Relaxed structures from a DFT study of BOC(CF3)(CHC(CF3)(O)) adsorbed on Ru(0001)

They can include metastable forms and reference structures, such as a clean host or a free molecule. Learned potentials proposed many of the starting structures, and made any amorphous part.

A slab (BC5F6HO2Ru100), relaxed in rev-vdW-DF2 with the first 50 atoms held:
115
Lattice="13.5531 0 0 -6.7765 11.7373 0 0 0 25" pbc="T T F"
Ru 0 1.565 6
Ru 2.711 1.565 6
Ru 5.421 1.565 6
Ru 8.132 1.565 6
Ru 10.842 1.565 6
Ru -1.355 3.912 6
Ru 1.355 3.912 6
Ru 4.066 3.912 6
Ru 6.777 3.912 6
Ru 9.487 3.912 6
Ru -2.711 6.26 6
Ru 0 6.26 6
Ru 2.711 6.26 6
Ru 5.421 6.26 6
Ru 8.132 6.26 6
Ru -4.066 8.607 6
Ru -1.355 8.607 6
Ru 1.355 8.607 6
Ru 4.066 8.607 6
Ru 6.776 8.607 6
Ru -5.421 10.955 6
Ru -2.711 10.955 6
Ru 0 10.955 6
Ru 2.711 10.955 6
Ru 5.421 10.955 6
Ru 1.355 0.782 8.138
Ru 4.066 0.782 8.138
Ru 6.777 0.782 8.138
Ru 9.487 0.782 8.138
Ru 12.198 0.782 8.138
Ru 0 3.13 8.138
Ru 2.711 3.13 8.138
Ru 5.421 3.13 8.138
Ru 8.132 3.13 8.138
Ru 10.843 3.13 8.138
Ru -1.355 5.477 8.138
Ru 1.355 5.477 8.138
Ru 4.066 5.477 8.138
Ru 6.777 5.477 8.138
Ru 9.487 5.477 8.138
Ru -2.711 7.825 8.138
Ru 0 7.825 8.138
Ru 2.711 7.825 8.138
Ru 5.421 7.825 8.138
Ru 8.132 7.825 8.138
Ru -4.066 10.172 8.138
Ru -1.355 10.172 8.138
Ru 1.355 10.172 8.138
Ru 4.066 10.172 8.138
Ru 6.777 10.172 8.138
Ru 5.401 1.591 10.245
Ru -1.354 8.588 10.246
Ru 0.006 1.563 10.275
Ru 2.701 1.567 10.277
Ru 8.141 1.576 10.284
Ru 10.843 1.579 10.268
Ru -1.353 3.915 10.278
Ru 1.356 3.915 10.278
Ru 4.057 3.921 10.276
Ru 6.778 3.908 10.275
Ru 9.482 3.908 10.271
Ru -2.717 6.255 10.28
Ru 0.004 6.255 10.284
Ru 2.709 6.267 10.284
Ru 5.424 6.264 10.276
Ru 8.132 6.257 10.276
Ru -4.067 8.607 10.281
Ru 1.353 8.613 10.267
Ru 4.064 8.606 10.276
Ru 6.775 8.605 10.274
Ru -2.713 10.949 10.271
Ru 0.012 10.939 10.255
Ru 2.696 10.936 10.281
Ru -5.425 10.957 10.285
Ru 5.423 10.953 10.277
Ru 1.347 0.791 12.338
Ru 6.656 0.8 12.327
Ru 9.596 0.754 12.336
Ru 12.216 0.787 12.333
Ru 0.001 3.128 12.34
Ru 2.706 3.139 12.34
Ru 10.864 3.138 12.342
Ru 5.397 3.194 12.334
Ru -1.353 5.485 12.339
Ru 1.36 5.476 12.343
Ru 4.063 5.497 12.342
Ru 6.786 5.469 12.343
Ru 9.481 5.464 12.343
Ru -2.72 7.793 12.337
Ru 0.007 7.793 12.326
Ru 2.714 7.828 12.346
Ru 5.427 7.814 12.343
Ru 8.133 7.819 12.339
Ru -1.367 10.15 12.343
Ru -4.091 10.162 12.342
Ru 4.093 10.165 12.343
Ru 6.774 10.167 12.341
Ru 4.093 0.8 12.369
Ru 8.14 3.132 12.446
Ru 1.363 10.211 12.507
B 8.129 1.438 13.742
O 5.406 0.483 14.107
C -1.272 10.856 14.348
C 0.053 10.252 14.497
C 1.342 10.914 14.567
O 8.198 0.595 14.827
H 0.034 9.25 14.934
F -3.585 10.677 14.992
F 3.625 10.639 15.235
C -2.3 10.379 15.367
F 2.3 8.908 15.452
C 2.346 10.264 15.513
F -2.245 9.039 15.557
F -2.11 10.971 16.567
F 2.107 10.614 16.796

A slab (BC5F6HO2Ru100), relaxed in rev-vdW-DF2 with the first 50 atoms held:
115
Lattice="13.5531 0 0 -6.7765 11.7373 0 0 0 25" pbc="T T F"
Ru 0 1.565 6
Ru 2.711 1.565 6
Ru 5.421 1.565 6
Ru 8.132 1.565 6
Ru 10.842 1.565 6
Ru -1.355 3.912 6
Ru 1.355 3.912 6
Ru 4.066 3.912 6
Ru 6.777 3.912 6
Ru 9.487 3.912 6
Ru -2.711 6.26 6
Ru 0 6.26 6
Ru 2.711 6.26 6
Ru 5.421 6.26 6
Ru 8.132 6.26 6
Ru -4.066 8.607 6
Ru -1.355 8.607 6
Ru 1.355 8.607 6
Ru 4.066 8.607 6
Ru 6.776 8.607 6
Ru -5.421 10.955 6
Ru -2.711 10.955 6
Ru 0 10.955 6
Ru 2.711 10.955 6
Ru 5.421 10.955 6
Ru 1.355 0.782 8.138
Ru 4.066 0.782 8.138
Ru 6.777 0.782 8.138
Ru 9.487 0.782 8.138
Ru 12.198 0.782 8.138
Ru 0 3.13 8.138
Ru 2.711 3.13 8.138
Ru 5.421 3.13 8.138
Ru 8.132 3.13 8.138
Ru 10.843 3.13 8.138
Ru -1.355 5.477 8.138
Ru 1.355 5.477 8.138
Ru 4.066 5.477 8.138
Ru 6.777 5.477 8.138
Ru 9.487 5.477 8.138
Ru -2.711 7.825 8.138
Ru 0 7.825 8.138
Ru 2.711 7.825 8.138
Ru 5.421 7.825 8.138
Ru 8.132 7.825 8.138
Ru -4.066 10.172 8.138
Ru -1.355 10.172 8.138
Ru 1.355 10.172 8.138
Ru 4.066 10.172 8.138
Ru 6.777 10.172 8.138
Ru -0.008 1.56 10.261
Ru 2.711 1.565 10.265
Ru 5.423 1.567 10.269
Ru 8.131 1.567 10.277
Ru 10.834 1.565 10.277
Ru -1.355 3.912 10.274
Ru 1.352 3.914 10.272
Ru 4.065 3.919 10.272
Ru 6.774 3.915 10.275
Ru 9.485 3.911 10.278
Ru -2.715 6.251 10.27
Ru 0.006 6.265 10.285
Ru 2.714 6.259 10.275
Ru 5.417 6.257 10.271
Ru 8.124 6.254 10.278
Ru -4.07 8.598 10.293
Ru -1.355 8.616 10.251
Ru 1.356 8.6 10.284
Ru 4.063 8.606 10.274
Ru 6.78 8.611 10.274
Ru -5.419 10.954 10.289
Ru -2.722 10.97 10.256
Ru 0.006 10.952 10.272
Ru 2.712 10.959 10.281
Ru 5.427 10.959 10.279
Ru 4.079 0.833 12.327
Ru 6.78 0.801 12.335
Ru 9.488 0.783 12.341
Ru 12.172 0.794 12.34
Ru 0.01 3.122 12.337
Ru 2.702 3.132 12.335
Ru 5.412 3.125 12.335
Ru 8.129 3.134 12.338
Ru 10.842 3.129 12.339
Ru -1.357 5.42 12.328
Ru 1.36 5.471 12.338
Ru 4.068 5.476 12.345
Ru 6.766 5.466 12.337
Ru 9.483 5.456 12.333
Ru -2.658 7.779 12.343
Ru 2.718 7.816 12.335
Ru 5.41 7.832 12.333
Ru 8.102 7.778 12.344
Ru 1.391 10.188 12.337
Ru 4.076 10.164 12.339
Ru 1.346 0.859 12.387
Ru -0.03 7.816 12.378
Ru -1.337 10.234 12.376
Ru 6.719 10.156 12.392
Ru -4.034 10.087 12.469
B -5.425 11.07 13.801
O -1.363 8.107 14.101
C -1.385 9.466 14.369
C -2.631 10.218 14.51
C -4.008 9.756 14.605
H -2.492 11.232 14.9
F 7.928 8.032 14.986
F 0.943 9.482 15.003
O -4.943 10.772 15.055
F -3.539 7.48 15.309
C -4.398 8.508 15.398
C -0.313 9.865 15.384
F -0.272 11.202 15.592
F -0.547 9.272 16.578
F -4.524 8.813 16.704

A slab (BC5F6HO2Ru100), relaxed in rev-vdW-DF2 with the first 50 atoms held:
115
Lattice="13.5531 0 0 -6.7765 11.7373 0 0 0 25" pbc="T T F"
Ru 0 1.565 6
Ru 2.711 1.565 6
Ru 5.421 1.565 6
Ru 8.132 1.565 6
Ru 10.842 1.565 6
Ru -1.355 3.912 6
Ru 1.355 3.912 6
Ru 4.066 3.912 6
Ru 6.777 3.912 6
Ru 9.487 3.912 6
Ru -2.711 6.26 6
Ru 0 6.26 6
Ru 2.711 6.26 6
Ru 5.421 6.26 6
Ru 8.132 6.26 6
Ru -4.066 8.607 6
Ru -1.355 8.607 6
Ru 1.355 8.607 6
Ru 4.066 8.607 6
Ru 6.776 8.607 6
Ru -5.421 10.955 6
Ru -2.711 10.955 6
Ru 0 10.955 6
Ru 2.711 10.955 6
Ru 5.421 10.955 6
Ru 1.355 0.782 8.138
Ru 4.066 0.782 8.138
Ru 6.777 0.782 8.138
Ru 9.487 0.782 8.138
Ru 12.198 0.782 8.138
Ru 0 3.13 8.138
Ru 2.711 3.13 8.138
Ru 5.421 3.13 8.138
Ru 8.132 3.13 8.138
Ru 10.843 3.13 8.138
Ru -1.355 5.477 8.138
Ru 1.355 5.477 8.138
Ru 4.066 5.477 8.138
Ru 6.777 5.477 8.138
Ru 9.487 5.477 8.138
Ru -2.711 7.825 8.138
Ru 0 7.825 8.138
Ru 2.711 7.825 8.138
Ru 5.421 7.825 8.138
Ru 8.132 7.825 8.138
Ru -4.066 10.172 8.138
Ru -1.355 10.172 8.138
Ru 1.355 10.172 8.138
Ru 4.066 10.172 8.138
Ru 6.777 10.172 8.138
Ru -0.007 1.572 10.277
Ru 2.708 1.567 10.273
Ru 5.428 1.565 10.27
Ru 8.13 1.564 10.275
Ru 10.848 1.569 10.276
Ru -1.348 3.905 10.281
Ru 1.352 3.909 10.28
Ru 4.066 3.912 10.272
Ru 6.781 3.912 10.276
Ru 9.486 3.911 10.278
Ru -2.724 6.259 10.274
Ru -0.015 6.269 10.251
Ru 2.716 6.262 10.277
Ru 5.422 6.269 10.253
Ru 8.132 6.26 10.268
Ru -4.064 8.608 10.277
Ru -1.36 8.618 10.274
Ru 1.36 8.604 10.278
Ru 4.064 8.598 10.281
Ru 6.779 8.613 10.277
Ru -5.426 10.947 10.278
Ru -2.709 10.958 10.277
Ru 0.001 10.959 10.271
Ru 2.708 10.952 10.272
Ru 5.421 10.959 10.277
Ru 1.354 0.736 12.326
Ru 4.087 0.767 12.325
Ru 6.778 0.778 12.345
Ru 9.489 0.776 12.336
Ru 12.166 0.776 12.344
Ru 5.459 3.136 12.335
Ru 8.139 3.128 12.342
Ru 10.831 3.12 12.342
Ru -1.42 5.477 12.318
Ru 6.768 5.478 12.335
Ru 9.469 5.479 12.338
Ru -2.731 7.837 12.328
Ru 5.438 7.832 12.342
Ru 8.133 7.819 12.335
Ru -0.016 7.869 12.329
Ru -4.057 10.162 12.329
Ru -1.358 10.184 12.337
Ru 1.366 10.178 12.337
Ru 4.066 10.171 12.338
Ru 6.764 10.153 12.335
Ru 2.733 3.098 12.351
Ru 1.255 5.513 12.381
Ru 4.137 5.464 12.385
Ru 2.725 7.862 12.405
Ru 0.039 3.134 12.521
B 2.754 6.084 13.817
O 2.509 2.871 14.345
C 0.911 5.401 14.503
C 1.193 2.848 14.562
C 0.384 4.014 14.614
F 1.272 0.488 14.928
F 0.201 7.673 14.931
O 2.248 5.705 15.033
F -1.335 6.104 14.97
H -0.569 3.896 15.136
C -0.013 6.358 15.245
C 0.769 1.666 15.43
F -0.57 1.518 15.538
F 0.126 6.255 16.578
F 1.27 1.793 16.674

A slab (BC5F6HO2Ru100), relaxed in rev-vdW-DF2 with the first 50 atoms held:
115
Lattice="13.5531 0 0 -6.7765 11.7373 0 0 0 25" pbc="T T F"
Ru 0 1.565 6
Ru 2.711 1.565 6
Ru 5.421 1.565 6
Ru 8.132 1.565 6
Ru 10.842 1.565 6
Ru -1.355 3.912 6
Ru 1.355 3.912 6
Ru 4.066 3.912 6
Ru 6.777 3.912 6
Ru 9.487 3.912 6
Ru -2.711 6.26 6
Ru 0 6.26 6
Ru 2.711 6.26 6
Ru 5.421 6.26 6
Ru 8.132 6.26 6
Ru -4.066 8.607 6
Ru -1.355 8.607 6
Ru 1.355 8.607 6
Ru 4.066 8.607 6
Ru 6.776 8.607 6
Ru -5.421 10.955 6
Ru -2.711 10.955 6
Ru 0 10.955 6
Ru 2.711 10.955 6
Ru 5.421 10.955 6
Ru 1.355 0.782 8.138
Ru 4.066 0.782 8.138
Ru 6.777 0.782 8.138
Ru 9.487 0.782 8.138
Ru 12.198 0.782 8.138
Ru 0 3.13 8.138
Ru 2.711 3.13 8.138
Ru 5.421 3.13 8.138
Ru 8.132 3.13 8.138
Ru 10.843 3.13 8.138
Ru -1.355 5.477 8.138
Ru 1.355 5.477 8.138
Ru 4.066 5.477 8.138
Ru 6.777 5.477 8.138
Ru 9.487 5.477 8.138
Ru -2.711 7.825 8.138
Ru 0 7.825 8.138
Ru 2.711 7.825 8.138
Ru 5.421 7.825 8.138
Ru 8.132 7.825 8.138
Ru -4.066 10.172 8.138
Ru -1.355 10.172 8.138
Ru 1.355 10.172 8.138
Ru 4.066 10.172 8.138
Ru 6.777 10.172 8.138
Ru 0.002 1.559 10.282
Ru 2.704 1.551 10.276
Ru 5.421 1.559 10.266
Ru 8.136 1.566 10.272
Ru 10.84 1.566 10.28
Ru -1.36 3.913 10.276
Ru 1.335 3.923 10.274
Ru 4.074 3.919 10.272
Ru 6.782 3.933 10.254
Ru 9.493 3.913 10.267
Ru -2.708 6.261 10.278
Ru -0.002 6.269 10.276
Ru 2.712 6.258 10.272
Ru 5.419 6.254 10.273
Ru 8.136 6.269 10.286
Ru -4.062 8.605 10.275
Ru -1.358 8.611 10.279
Ru 1.355 8.607 10.275
Ru 4.062 8.601 10.267
Ru 6.774 8.605 10.274
Ru -5.421 10.954 10.277
Ru -2.717 10.963 10.268
Ru -0.002 10.952 10.277
Ru 2.706 10.953 10.274
Ru 5.416 10.96 10.28
Ru 6.796 0.778 12.335
Ru 9.485 0.78 12.34
Ru 12.167 0.796 12.338
Ru -0.04 3.149 12.332
Ru 2.626 3.133 12.313
Ru 8.143 3.135 12.333
Ru 10.84 3.136 12.343
Ru -1.352 5.478 12.343
Ru 1.326 5.503 12.338
Ru 6.801 5.497 12.344
Ru 9.492 5.471 12.336
Ru -2.696 7.807 12.334
Ru -0.007 7.837 12.344
Ru 2.718 7.816 12.342
Ru 5.409 7.796 12.332
Ru 8.132 7.798 12.332
Ru 6.719 10.149 12.331
Ru -1.336 10.181 12.337
Ru 1.352 10.168 12.343
Ru 4.044 10.164 12.328
Ru 4.076 0.858 12.404
Ru 5.545 3.094 12.355
Ru 4.055 5.51 12.426
Ru -4.059 10.17 12.363
Ru 1.325 0.764 12.501
B 4.155 3.83 13.704
O -4.325 10.382 14.348
C 3.553 1.511 14.411
C 2.132 1.071 14.547
C -5.1 11.459 14.526
O 3.428 3.014 14.551
F 6.563 10.037 14.877
H 1.492 1.778 15.088
C -6.321 11.134 15.385
F 13.11 0.401 15.474
F 5.67 1.741 15.502
C 4.477 1.095 15.56
F -2.05 11.506 15.551
F -5.947 10.802 16.634
F 3.927 1.394 16.768
